Relaxed structures from a DFT study of the etch step (*Ge)(*GeH)(*Si)Si(OH) + H2O(g) + H2O(g) → (*Ge)(*GeH)Si(OH)2 + *SiH + H2O(g) (H2O breaking the Si-Si back bond, with a second H2O as the proton's relay) on Si0.5Ge0.5(100)-(2×1), with one H on each dimer atom

They can include metastable forms, forms that only their symmetry keeps from distorting, and reference structures, such as a clean host or a free molecule. Many lattices were held, and may come from another functional. Learned potentials proposed many of the starting structures, and made any amorphous part.

A slab (28 Ge, 24 H, 1 O and 28 Si atoms), relaxed in r2SCAN+rVV10 with the first 32 atoms held:
81
Lattice="11.0667 0 0 0 11.0667 0 0 0 25" pbc="T T F"
H 3.598 0.842 6.015
H 9.121 0.841 6.005
H 4.704 1.916 6.021
H 10.257 1.954 6.036
H 0.807 3.582 6.037
H 6.372 3.599 6.016
H 1.93 4.685 6.029
H 7.483 4.721 6.046
H 9.133 6.326 6.044
H 3.584 6.371 6
H 4.724 7.489 6.036
H 10.237 7.505 6.044
H 0.831 9.102 6.049
H 6.342 9.119 6.042
H 1.928 10.234 6.016
H 7.467 10.225 6.018
Ge 2.767 0 6.959
Ge 8.3 0 6.959
Si 0 2.767 6.959
Ge 5.533 2.767 6.959
Ge 2.767 5.533 6.959
Si 8.3 5.533 6.959
Si 0 8.3 6.959
Si 5.533 8.3 6.959
Si 1.383 1.383 8.343
Ge 6.917 1.383 8.343
Si 4.15 4.15 8.343
Ge 9.683 4.15 8.343
Si 1.383 6.917 8.343
Si 6.917 6.917 8.343
Ge 4.15 9.683 8.343
Ge 9.683 9.683 8.343
Si 2.722 2.809 9.674
Si 0.054 5.511 9.705
Ge 5.532 5.534 9.729
Ge 2.752 8.28 9.746
Si 8.256 8.3 9.689
Si 5.547 11.051 9.719
Ge 11.065 0.046 9.765
Ge 8.334 2.74 9.794
Ge 4.114 1.39 10.996
Ge 9.664 6.897 10.991
Si 1.365 4.124 11.136
Si 6.934 4.163 11.069
Si 1.396 9.704 11.065
Si 9.716 1.397 11.24
Ge 4.158 6.919 11.231
Ge 6.904 9.668 11.17
Ge 5.535 2.78 12.384
Si 8.28 5.536 12.365
Ge 11.051 8.324 12.372
Si 2.767 11.054 12.368
Si 0.041 2.76 12.586
Ge 2.724 5.486 12.624
Si 5.536 8.311 12.646
Ge 8.336 11.056 12.646
Si 1.458 1.283 13.831
Si 6.984 6.838 13.839
Si 4.081 9.774 13.848
Ge 9.632 4.227 13.863
Ge 1.286 6.984 13.939
Si 9.78 9.61 13.925
Ge 6.828 1.433 13.951
Ge 4.216 4.079 13.973
Si 4.991 0.449 15.127
Si 6.048 5.095 15.132
Si 10.525 6.042 15.145
Ge 8.797 7.775 15.125
Ge 2.264 8.875 15.141
Si 0.506 10.593 15.083
Ge 3.253 2.172 15.167
Ge 7.77 3.328 15.172
H 5.342 0.029 16.515
H 10.858 5.65 16.546
H 0.161 11.008 16.475
H 2.818 2.509 16.61
H 8.186 2.989 16.625
H 8.361 8.14 16.566
H 2.666 8.535 16.594
O 5.565 5.551 16.652
H 6.185 6.075 17.168

A slab (28 Ge, 24 H, 1 O and 28 Si atoms), relaxed in r2SCAN+rVV10 with the first 32 atoms held:
81
Lattice="11.0667 0 0 0 11.0667 0 0 0 25" pbc="T T F"
H 3.598 0.842 6.015
H 9.121 0.841 6.005
H 4.704 1.916 6.021
H 10.257 1.954 6.036
H 0.807 3.582 6.037
H 6.372 3.599 6.016
H 1.93 4.685 6.029
H 7.483 4.721 6.046
H 9.133 6.326 6.044
H 3.584 6.371 6
H 4.724 7.489 6.036
H 10.237 7.505 6.044
H 0.831 9.102 6.049
H 6.342 9.119 6.042
H 1.928 10.234 6.016
H 7.467 10.225 6.018
Ge 2.767 0 6.959
Ge 8.3 0 6.959
Si 0 2.767 6.959
Ge 5.533 2.767 6.959
Ge 2.767 5.533 6.959
Si 8.3 5.533 6.959
Si 0 8.3 6.959
Si 5.533 8.3 6.959
Si 1.383 1.383 8.343
Ge 6.917 1.383 8.343
Si 4.15 4.15 8.343
Ge 9.683 4.15 8.343
Si 1.383 6.917 8.343
Si 6.917 6.917 8.343
Ge 4.15 9.683 8.343
Ge 9.683 9.683 8.343
Si 2.723 2.808 9.674
Si 0.051 5.513 9.704
Ge 5.532 5.535 9.729
Ge 2.753 8.28 9.745
Si 8.256 8.301 9.688
Si 5.548 11.049 9.719
Ge 11.065 0.046 9.765
Ge 8.334 2.741 9.793
Ge 4.117 1.389 10.995
Ge 9.663 6.899 10.992
Si 1.363 4.124 11.133
Si 6.936 4.166 11.068
Si 1.397 9.704 11.064
Si 9.716 1.398 11.239
Ge 4.158 6.921 11.231
Ge 6.906 9.666 11.173
Ge 5.541 2.777 12.377
Si 8.277 5.541 12.37
Ge 11.051 8.326 12.37
Si 2.769 11.054 12.366
Si 0.039 2.762 12.586
Ge 2.721 5.487 12.618
Si 5.537 8.309 12.649
Ge 8.34 11.054 12.644
Si 1.456 1.283 13.827
Si 4.08 9.773 13.847
Ge 6.831 1.43 13.946
Ge 9.632 4.232 13.865
Si 6.99 6.848 13.853
Ge 1.282 6.982 13.936
Si 9.782 9.608 13.925
Ge 4.226 4.087 13.958
Si 4.994 0.448 15.121
Ge 3.261 2.175 15.148
Si 6.062 5.103 15.133
Si 10.521 6.049 15.149
Ge 8.798 7.786 15.141
Ge 2.264 8.872 15.136
Si 0.508 10.593 15.081
Ge 7.768 3.323 15.169
H 5.341 0.035 16.513
H 10.863 5.65 16.545
H 0.165 11.008 16.473
H 2.829 2.516 16.595
H 8.179 2.983 16.622
O 5.713 5.678 16.649
H 8.369 8.161 16.575
H 2.668 8.532 16.589
H 5.267 5.078 17.255

A slab (28 Ge, 28 H, 3 O and 28 Si atoms), relaxed in r2SCAN+rVV10 with the first 32 atoms held:
87
Lattice="11.0667 0 0 0 11.0667 0 0 0 27.5" pbc="T T F"
H 3.598 0.842 6.015
H 9.121 0.841 6.005
H 4.704 1.916 6.021
H 10.257 1.954 6.036
H 0.807 3.582 6.037
H 6.372 3.599 6.017
H 1.93 4.685 6.029
H 7.483 4.721 6.046
H 9.133 6.326 6.044
H 3.584 6.371 6
H 4.724 7.489 6.036
H 10.237 7.505 6.044
H 0.831 9.102 6.049
H 6.342 9.119 6.042
H 1.928 10.234 6.017
H 7.467 10.225 6.018
Ge 2.767 0 6.959
Ge 8.3 0 6.959
Si 0 2.767 6.959
Ge 5.533 2.767 6.959
Ge 2.767 5.533 6.959
Si 8.3 5.533 6.959
Si 0 8.3 6.959
Si 5.533 8.3 6.959
Si 1.383 1.383 8.343
Ge 6.917 1.383 8.343
Si 4.15 4.15 8.343
Ge 9.683 4.15 8.343
Si 1.383 6.917 8.343
Si 6.917 6.917 8.343
Ge 4.15 9.683 8.343
Ge 9.683 9.683 8.343
Si 2.719 2.809 9.673
Si 0.045 5.514 9.706
Ge 5.536 5.533 9.727
Ge 2.758 8.28 9.745
Si 8.255 8.298 9.692
Si 5.55 11.042 9.716
Ge 11.064 0.049 9.764
Ge 8.336 2.743 9.792
Ge 4.112 1.379 10.98
Ge 9.654 6.893 11.004
Si 1.355 4.124 11.133
Si 6.942 4.168 11.072
Si 1.398 9.704 11.057
Si 9.717 1.403 11.24
Ge 4.168 6.921 11.231
Ge 6.907 9.664 11.178
Ge 5.549 2.754 12.355
Si 8.273 5.536 12.401
Ge 11.056 8.325 12.361
Si 2.765 11.056 12.362
Si 0.031 2.77 12.597
Ge 2.719 5.491 12.602
Ge 8.345 11.058 12.642
Si 5.544 8.303 12.663
Si 1.454 1.285 13.827
Si 4.079 9.774 13.842
Ge 6.839 1.436 13.949
Ge 4.225 4.069 13.907
Ge 9.633 4.237 13.908
Si 6.993 6.849 13.897
Ge 1.279 6.976 13.926
Si 9.788 9.608 13.912
Si 4.995 0.45 15.114
Ge 3.264 2.179 15.139
Si 6.02 5.08 15.129
Ge 2.26 8.869 15.125
Si 0.508 10.591 15.076
Ge 7.754 3.327 15.201
Si 10.544 6.054 15.184
Ge 8.828 7.794 15.154
H 5.336 0.037 16.509
H 0.167 10.998 16.471
H 2.843 2.546 16.584
H 8.14 2.911 16.641
O 5.423 5.561 16.626
H 10.972 5.674 16.555
H 8.411 8.244 16.569
H 2.667 8.53 16.579
H 4.596 5.13 16.871
O 8.393 5.635 17.508
H 5.912 6.907 17.765
H 7.836 6.32 17.929
H 8.179 4.825 17.983
H 6.409 8.311 18.172
O 6.425 7.388 18.44

A slab (28 Ge, 28 H, 3 O and 28 Si atoms), relaxed in r2SCAN+rVV10 with the first 32 atoms held:
87
Lattice="11.0667 0 0 0 11.0667 0 0 0 27.5" pbc="T T F"
H 3.598 0.842 6.015
H 9.121 0.841 6.005
H 4.704 1.916 6.021
H 10.257 1.954 6.036
H 0.807 3.582 6.037
H 6.372 3.599 6.017
H 1.93 4.685 6.029
H 7.483 4.721 6.046
H 9.133 6.326 6.044
H 3.584 6.371 6
H 4.724 7.489 6.036
H 10.237 7.505 6.044
H 0.831 9.102 6.049
H 6.342 9.119 6.042
H 1.928 10.234 6.017
H 7.467 10.225 6.018
Ge 2.767 0 6.959
Ge 8.3 0 6.959
Si 0 2.767 6.959
Ge 5.533 2.767 6.959
Ge 2.767 5.533 6.959
Si 8.3 5.533 6.959
Si 0 8.3 6.959
Si 5.533 8.3 6.959
Si 1.383 1.383 8.343
Ge 6.917 1.383 8.343
Si 4.15 4.15 8.343
Ge 9.683 4.15 8.343
Si 1.383 6.917 8.343
Si 6.917 6.917 8.343
Ge 4.15 9.683 8.343
Ge 9.683 9.683 8.343
Si 5.539 0.009 9.711
Si 2.73 2.808 9.685
Si 0.072 5.506 9.714
Ge 5.53 5.53 9.725
Ge 2.756 8.265 9.743
Si 8.261 8.294 9.68
Ge 11.061 0.046 9.761
Ge 8.319 2.743 9.793
Ge 4.127 1.41 11.029
Ge 9.669 6.885 10.984
Si 1.395 9.691 11.046
Si 6.915 4.158 11.079
Ge 6.904 9.687 11.119
Si 9.705 1.4 11.229
Si 1.399 4.128 11.169
Ge 4.168 6.911 11.238
Si 2.755 11.042 12.346
Si 8.262 5.54 12.354
Ge 11.057 8.308 12.361
Ge 5.544 2.798 12.457
Si 0.02 2.77 12.573
Si 5.536 8.365 12.586
Ge 8.339 11.025 12.616
Ge 2.784 5.477 12.7
Si 7.02 6.957 13.746
Si 1.399 1.244 13.777
Si 4.061 9.755 13.827
Ge 6.837 1.365 13.947
Ge 9.604 4.236 13.858
Ge 1.273 6.964 13.943
Si 9.767 9.58 13.907
Ge 4.24 4.032 14.132
H 6.128 6.03 14.495
Si 4.95 0.42 15.101
Ge 3.157 2.09 15.127
Ge 8.781 7.786 15.142
Ge 2.23 8.879 15.112
Si 0.469 10.583 15.056
Ge 7.921 3.125 15.243
Si 10.497 6.045 15.151
Si 5.878 4.23 15.965
O 5.562 8.378 16.37
H 0.14 11.011 16.447
H 5.28 0.062 16.515
H 8.565 2.574 16.541
H 10.841 5.642 16.547
H 5.699 7.423 16.504
H 2.699 2.357 16.578
H 8.35 8.173 16.567
H 2.626 8.566 16.582
H 4.665 8.54 16.685
O 5.989 5.656 16.816
H 5.373 2.304 17.107
O 5.382 3.261 17.215
H 5.922 5.486 17.764

A slab (28 Ge, 28 H, 3 O and 28 Si atoms), relaxed in r2SCAN+rVV10 with the first 32 atoms held:
87
Lattice="11.0667 0 0 0 11.0667 0 0 0 27.5" pbc="T T F"
H 3.598 0.842 6.015
H 9.121 0.841 6.005
H 4.704 1.916 6.021
H 10.257 1.954 6.036
H 0.807 3.582 6.037
H 6.372 3.599 6.017
H 1.93 4.685 6.029
H 7.483 4.721 6.046
H 9.133 6.326 6.044
H 3.584 6.371 6
H 4.724 7.489 6.036
H 10.237 7.505 6.044
H 0.831 9.102 6.049
H 6.342 9.119 6.042
H 1.928 10.234 6.017
H 7.467 10.225 6.018
Ge 2.767 0 6.959
Ge 8.3 0 6.959
Si 0 2.767 6.959
Ge 5.533 2.767 6.959
Ge 2.767 5.533 6.959
Si 8.3 5.533 6.959
Si 0 8.3 6.959
Si 5.533 8.3 6.959
Si 1.383 1.383 8.343
Ge 6.917 1.383 8.343
Si 4.15 4.15 8.343
Ge 9.683 4.15 8.343
Si 1.383 6.917 8.343
Si 6.917 6.917 8.343
Ge 4.15 9.683 8.343
Ge 9.683 9.683 8.343
Si 2.725 2.808 9.673
Si 0.054 5.513 9.704
Ge 5.533 5.534 9.727
Ge 2.755 8.279 9.747
Si 8.255 8.299 9.689
Si 5.547 11.048 9.718
Ge 0 0.044 9.765
Ge 8.333 2.74 9.791
Ge 4.117 1.388 10.993
Ge 9.663 6.896 10.991
Si 1.371 4.129 11.132
Si 6.936 4.165 11.069
Si 1.401 9.705 11.067
Si 9.716 1.397 11.235
Ge 4.164 6.922 11.233
Ge 6.896 9.658 11.171
Ge 5.537 2.779 12.38
Si 8.278 5.54 12.371
Ge 11.05 8.325 12.369
Si 2.777 11.051 12.372
Si 0.048 2.764 12.571
Ge 2.733 5.489 12.625
Ge 8.331 11.049 12.629
Si 5.537 8.301 12.667
Si 1.456 1.291 13.816
Ge 6.832 1.423 13.937
Ge 9.644 4.223 13.853
Si 6.981 6.823 13.866
Ge 1.287 6.989 13.939
Si 9.767 9.607 13.912
Si 4.081 9.77 13.869
Ge 4.229 4.083 13.975
Si 4.992 0.457 15.127
Si 10.526 6.041 15.142
Ge 8.799 7.775 15.13
Ge 2.228 8.911 15.132
Si 0.475 10.618 15.059
Ge 3.249 2.177 15.159
Ge 7.803 3.293 15.162
Si 6.091 5.044 15.157
H 5.347 0.069 16.525
H 10.873 5.647 16.542
H 0.136 11.029 16.454
H 2.814 2.512 16.604
H 8.213 2.948 16.612
H 8.39 8.151 16.575
H 2.549 8.631 16.616
O 5.796 5.451 16.729
H 5.801 7.358 16.924
O 5.236 8.149 16.856
H 4.847 5.5 17.01
H 2.557 6.044 17.007
H 5.707 8.86 17.301
H 3.659 7.056 17.387
O 3.37 6.133 17.517

A slab (28 Ge, 28 H, 3 O and 28 Si atoms), relaxed in r2SCAN+rVV10 with the first 32 atoms held:
87
Lattice="11.0667 0 0 0 11.0667 0 0 0 27.5" pbc="T T F"
H 3.598 0.842 6.015
H 9.121 0.841 6.005
H 4.704 1.916 6.021
H 10.257 1.954 6.036
H 0.807 3.582 6.037
H 6.372 3.599 6.017
H 1.93 4.685 6.029
H 7.483 4.721 6.046
H 9.133 6.326 6.044
H 3.584 6.371 6
H 4.724 7.489 6.036
H 10.237 7.505 6.044
H 0.831 9.102 6.049
H 6.342 9.119 6.042
H 1.928 10.234 6.017
H 7.467 10.225 6.018
Ge 2.767 0 6.959
Ge 8.3 0 6.959
Si 0 2.767 6.959
Ge 5.533 2.767 6.959
Ge 2.767 5.533 6.959
Si 8.3 5.533 6.959
Si 0 8.3 6.959
Si 5.533 8.3 6.959
Si 1.383 1.383 8.343
Ge 6.917 1.383 8.343
Si 4.15 4.15 8.343
Ge 9.683 4.15 8.343
Si 1.383 6.917 8.343
Si 6.917 6.917 8.343
Ge 4.15 9.683 8.343
Ge 9.683 9.683 8.343
Si 2.724 2.811 9.671
Si 0.055 5.513 9.705
Ge 5.533 5.534 9.728
Ge 2.754 8.279 9.748
Si 8.256 8.297 9.687
Si 5.547 11.047 9.718
Ge 0.001 0.043 9.763
Ge 8.333 2.74 9.791
Ge 4.116 1.391 10.989
Ge 9.665 6.898 10.991
Si 1.381 4.137 11.135
Si 6.936 4.163 11.07
Si 1.397 9.702 11.069
Si 9.719 1.397 11.232
Ge 4.16 6.917 11.235
Ge 6.893 9.648 11.168
Ge 5.53 2.785 12.382
Si 8.277 5.543 12.369
Ge 11.062 8.31 12.376
Si 2.773 11.056 12.365
Si 0.055 2.768 12.563
Ge 2.734 5.497 12.646
Ge 8.336 11.035 12.616
Si 5.529 8.298 12.668
Si 1.456 1.296 13.813
Ge 9.669 4.24 13.839
Ge 6.826 1.397 13.914
Si 6.985 6.832 13.87
Si 9.77 9.603 13.905
Si 4.066 9.768 13.859
Ge 4.229 4.088 13.995
Ge 1.295 6.99 13.969
Si 4.987 0.448 15.116
Ge 7.836 3.257 15.11
Si 6.139 5.01 15.121
Ge 8.808 7.772 15.131
Ge 2.219 8.924 15.14
Si 0.47 10.626 15.054
Ge 3.25 2.173 15.163
Si 10.537 6.04 15.164
H 0.121 11.047 16.444
H 5.351 0.042 16.512
H 2.821 2.495 16.615
H 8.197 2.962 16.595
H 10.843 5.63 16.563
O 3.001 5.907 16.559
H 3.492 6.741 16.628
O 5.146 7.979 16.55
H 8.379 8.155 16.571
H 2.55 8.666 16.624
O 5.898 5.373 16.759
H 3.626 5.264 16.915
H 5.703 7.263 16.894
H 5.452 8.797 16.956
H 6.455 4.852 17.347

A slab (28 Ge, 28 H, 3 O and 28 Si atoms), relaxed in r2SCAN+rVV10 with the first 32 atoms held:
87
Lattice="11.0667 0 0 0 11.0667 0 0 0 27.5" pbc="T T F"
H 3.598 0.842 6.015
H 9.121 0.841 6.005
H 4.704 1.916 6.021
H 10.257 1.954 6.036
H 0.807 3.582 6.037
H 6.372 3.599 6.017
H 1.93 4.685 6.029
H 7.483 4.721 6.046
H 9.133 6.326 6.044
H 3.584 6.371 6
H 4.724 7.489 6.036
H 10.237 7.505 6.044
H 0.831 9.102 6.049
H 6.342 9.119 6.042
H 1.928 10.234 6.017
H 7.467 10.225 6.018
Ge 2.767 0 6.959
Ge 8.3 0 6.959
Si 0 2.767 6.959
Ge 5.533 2.767 6.959
Ge 2.767 5.533 6.959
Si 8.3 5.533 6.959
Si 0 8.3 6.959
Si 5.533 8.3 6.959
Si 1.383 1.383 8.343
Ge 6.917 1.383 8.343
Si 4.15 4.15 8.343
Ge 9.683 4.15 8.343
Si 1.383 6.917 8.343
Si 6.917 6.917 8.343
Ge 4.15 9.683 8.343
Ge 9.683 9.683 8.343
Si 2.718 2.81 9.672
Si 0.045 5.514 9.707
Ge 5.537 5.533 9.726
Ge 2.758 8.279 9.745
Si 8.255 8.298 9.691
Si 5.55 11.043 9.717
Ge 11.065 0.048 9.764
Ge 8.336 2.743 9.793
Ge 4.112 1.382 10.981
Ge 9.655 6.895 11.004
Si 1.356 4.124 11.134
Si 6.943 4.17 11.072
Si 1.398 9.704 11.059
Si 9.718 1.401 11.24
Ge 4.168 6.92 11.23
Ge 6.907 9.663 11.177
Ge 5.548 2.76 12.354
Si 8.275 5.537 12.4
Ge 11.056 8.325 12.363
Si 2.769 11.054 12.363
Si 0.032 2.767 12.597
Ge 2.719 5.491 12.602
Ge 8.345 11.055 12.642
Si 5.545 8.302 12.662
Si 1.455 1.282 13.827
Si 4.082 9.773 13.843
Ge 6.839 1.437 13.941
Ge 4.223 4.071 13.911
Ge 9.634 4.235 13.907
Si 6.993 6.847 13.896
Ge 1.28 6.975 13.925
Si 9.787 9.606 13.916
Si 5 0.451 15.111
Ge 3.264 2.176 15.138
Si 6.022 5.08 15.129
Ge 2.266 8.865 15.126
Si 0.511 10.588 15.078
Ge 7.755 3.324 15.199
Si 10.547 6.05 15.184
Ge 8.828 7.788 15.156
H 5.344 0.042 16.506
H 0.168 10.999 16.472
H 2.847 2.537 16.586
H 8.137 2.903 16.638
O 5.439 5.576 16.624
H 10.983 5.67 16.551
H 8.409 8.23 16.574
H 2.671 8.524 16.58
H 4.669 5.084 16.93
O 8.454 5.604 17.538
H 5.966 6.861 17.814
H 8.326 4.785 18.025
H 7.879 6.255 17.987
H 6.5 8.233 18.277
O 6.478 7.302 18.517

A slab (28 Ge, 28 H, 3 O and 28 Si atoms), relaxed in r2SCAN+rVV10 with the first 32 atoms held:
87
Lattice="11.0667 0 0 0 11.0667 0 0 0 27.5" pbc="T T F"
H 3.598 0.842 6.015
H 9.121 0.841 6.005
H 4.704 1.916 6.021
H 10.257 1.954 6.036
H 0.807 3.582 6.037
H 6.372 3.599 6.017
H 1.93 4.685 6.029
H 7.483 4.721 6.046
H 9.133 6.326 6.044
H 3.584 6.371 6
H 4.724 7.489 6.036
H 10.237 7.505 6.044
H 0.831 9.102 6.049
H 6.342 9.119 6.042
H 1.928 10.234 6.017
H 7.467 10.225 6.018
Ge 2.767 0 6.959
Ge 8.3 0 6.959
Si 0 2.767 6.959
Ge 5.533 2.767 6.959
Ge 2.767 5.533 6.959
Si 8.3 5.533 6.959
Si 0 8.3 6.959
Si 5.533 8.3 6.959
Si 1.383 1.383 8.343
Ge 6.917 1.383 8.343
Si 4.15 4.15 8.343
Ge 9.683 4.15 8.343
Si 1.383 6.917 8.343
Si 6.917 6.917 8.343
Ge 4.15 9.683 8.343
Ge 9.683 9.683 8.343
Si 2.718 2.81 9.673
Si 0.045 5.514 9.707
Ge 5.537 5.533 9.726
Ge 2.758 8.28 9.745
Si 8.255 8.298 9.692
Si 5.55 11.043 9.716
Ge 11.064 0.049 9.764
Ge 8.336 2.742 9.793
Ge 4.113 1.382 10.981
Ge 9.656 6.895 11.003
Si 1.355 4.124 11.134
Si 6.944 4.17 11.071
Si 1.399 9.705 11.057
Si 9.717 1.402 11.241
Ge 4.168 6.92 11.229
Ge 6.908 9.664 11.177
Ge 5.549 2.76 12.355
Si 8.277 5.537 12.4
Ge 11.056 8.328 12.362
Si 2.768 11.055 12.362
Si 0.031 2.769 12.599
Ge 2.719 5.492 12.602
Ge 8.344 11.057 12.644
Si 5.545 8.302 12.661
Si 1.455 1.284 13.826
Si 4.081 9.772 13.842
Ge 6.838 1.438 13.944
Ge 4.225 4.072 13.911
Ge 9.633 4.236 13.91
Si 6.996 6.849 13.892
Ge 1.278 6.977 13.922
Si 9.788 9.609 13.916
Si 4.999 0.449 15.11
Ge 3.265 2.177 15.137
Si 6.021 5.088 15.128
Ge 2.265 8.866 15.125
Si 0.512 10.59 15.078
Ge 7.752 3.327 15.203
Si 10.547 6.053 15.182
Ge 8.828 7.792 15.155
H 5.344 0.035 16.504
H 10.992 5.675 16.547
H 0.169 11.003 16.471
H 2.847 2.539 16.585
H 8.136 2.901 16.639
O 5.427 5.596 16.616
H 8.408 8.23 16.574
H 2.671 8.526 16.579
H 4.62 5.147 16.89
O 8.427 5.597 17.506
H 5.959 6.853 17.822
H 8.303 4.782 18.001
H 7.868 6.256 17.965
H 6.482 8.222 18.31
O 6.477 7.285 18.527

A slab (28 Ge, 26 H, 2 O and 28 Si atoms), relaxed in r2SCAN+rVV10 with the first 32 atoms held:
84
Lattice="11.0667 0 0 0 11.0667 0 0 0 27.5" pbc="T T F"
H 3.598 0.842 6.015
H 9.121 0.841 6.005
H 4.704 1.916 6.021
H 10.257 1.954 6.036
H 0.807 3.582 6.037
H 6.372 3.599 6.017
H 1.93 4.685 6.029
H 7.483 4.721 6.046
H 9.133 6.326 6.044
H 3.584 6.371 6
H 4.724 7.489 6.036
H 10.237 7.505 6.044
H 0.831 9.102 6.049
H 6.342 9.119 6.042
H 1.928 10.234 6.017
H 7.467 10.225 6.018
Ge 2.767 0 6.959
Ge 8.3 0 6.959
Si 0 2.767 6.959
Ge 5.533 2.767 6.959
Ge 2.767 5.533 6.959
Si 8.3 5.533 6.959
Si 0 8.3 6.959
Si 5.533 8.3 6.959
Si 1.383 1.383 8.343
Ge 6.917 1.383 8.343
Si 4.15 4.15 8.343
Ge 9.683 4.15 8.343
Si 1.383 6.917 8.343
Si 6.917 6.917 8.343
Ge 4.15 9.683 8.343
Ge 9.683 9.683 8.343
Si 5.537 0.011 9.711
Si 2.729 2.808 9.687
Si 0.074 5.504 9.713
Ge 5.529 5.531 9.725
Ge 2.753 8.267 9.744
Si 8.263 8.293 9.68
Ge 11.061 0.047 9.762
Ge 8.321 2.74 9.793
Ge 4.128 1.414 11.031
Ge 9.676 6.887 10.982
Si 1.392 9.691 11.048
Si 6.916 4.157 11.076
Ge 6.911 9.696 11.116
Si 9.71 1.402 11.232
Si 1.395 4.126 11.173
Ge 4.16 6.908 11.237
Si 8.273 5.535 12.342
Si 2.751 11.047 12.344
Ge 11.059 8.308 12.367
Ge 5.543 2.805 12.461
Si 0.019 2.769 12.585
Si 5.534 8.37 12.567
Ge 8.343 11.032 12.621
Ge 2.776 5.472 12.705
Si 7.014 6.949 13.715
Si 1.4 1.237 13.791
Si 4.055 9.756 13.816
Ge 9.594 4.235 13.87
Si 9.767 9.579 13.911
Ge 6.844 1.379 13.951
Ge 1.274 6.968 13.955
Ge 4.244 4.039 14.141
H 6.096 6.022 14.426
Si 4.964 0.412 15.097
Ge 3.167 2.086 15.135
Ge 8.761 7.778 15.129
Ge 2.249 8.867 15.134
Si 0.477 10.568 15.069
Si 10.49 6.047 15.157
Ge 7.895 3.147 15.263
Si 5.87 4.31 15.983
H 5.305 -0.001 16.496
H 8.298 8.174 16.545
H 0.14 11.004 16.456
H 2.716 2.343 16.592
H 8.549 2.586 16.553
H 10.82 5.651 16.557
H 2.675 8.549 16.586
O 6.025 5.777 16.717
H 5.249 2.446 17.16
O 5.352 3.396 17.264
H 5.874 5.718 17.668

A slab (28 Ge, 26 H, 2 O and 28 Si atoms), relaxed in r2SCAN+rVV10 with the first 32 atoms held:
84
Lattice="11.0667 0 0 0 11.0667 0 0 0 27.5" pbc="T T F"
H 3.598 0.842 6.015
H 9.121 0.841 6.005
H 4.704 1.916 6.021
H 10.257 1.954 6.036
H 0.807 3.582 6.037
H 6.372 3.599 6.017
H 1.93 4.685 6.029
H 7.483 4.721 6.046
H 9.133 6.326 6.044
H 3.584 6.371 6
H 4.724 7.489 6.036
H 10.237 7.505 6.044
H 0.831 9.102 6.049
H 6.342 9.119 6.042
H 1.928 10.234 6.017
H 7.467 10.225 6.018
Ge 2.767 0 6.959
Ge 8.3 0 6.959
Si 0 2.767 6.959
Ge 5.533 2.767 6.959
Ge 2.767 5.533 6.959
Si 8.3 5.533 6.959
Si 0 8.3 6.959
Si 5.533 8.3 6.959
Si 1.383 1.383 8.343
Ge 6.917 1.383 8.343
Si 4.15 4.15 8.343
Ge 9.683 4.15 8.343
Si 1.383 6.917 8.343
Si 6.917 6.917 8.343
Ge 4.15 9.683 8.343
Ge 9.683 9.683 8.343
Si 5.535 0.014 9.709
Si 2.729 2.809 9.688
Si 0.075 5.503 9.715
Ge 5.529 5.531 9.725
Ge 2.753 8.266 9.743
Si 8.264 8.291 9.68
Ge 11.061 0.047 9.761
Ge 8.321 2.741 9.793
Ge 4.129 1.417 11.034
Ge 9.675 6.884 10.986
Si 1.392 9.691 11.046
Si 6.912 4.153 11.076
Ge 6.915 9.702 11.107
Si 9.712 1.405 11.231
Si 1.399 4.128 11.177
Ge 4.158 6.905 11.237
Si 8.275 5.522 12.346
Si 2.75 11.049 12.342
Ge 11.063 8.305 12.367
Ge 5.541 2.809 12.469
Si 0.021 2.77 12.587
Si 5.531 8.381 12.554
Ge 8.342 11.037 12.616
Ge 2.786 5.467 12.716
Si 7.024 6.97 13.691
Si 1.406 1.243 13.792
Si 4.053 9.757 13.814
Ge 6.846 1.378 13.95
Ge 9.592 4.228 13.881
Si 9.778 9.594 13.903
Ge 1.278 6.968 13.956
Ge 4.264 4.044 14.166
H 6.101 6.077 14.449
Si 4.964 0.411 15.092
Ge 3.172 2.09 15.141
Ge 8.78 7.789 15.113
Ge 2.25 8.868 15.137
Si 0.484 10.575 15.072
Si 10.494 6.045 15.158
Ge 7.907 3.126 15.28
Si 5.883 4.263 16.046
H 6.265 6.453 16.38
H 8.586 2.534 16.541
H 8.286 8.17 16.527
H 0.139 11.008 16.457
H 5.309 11.061 16.489
H 2.712 2.331 16.595
H 10.812 5.663 16.563
H 2.68 8.55 16.587
O 6.006 5.67 16.872
H 5.339 2.347 17.143
O 5.351 3.301 17.266
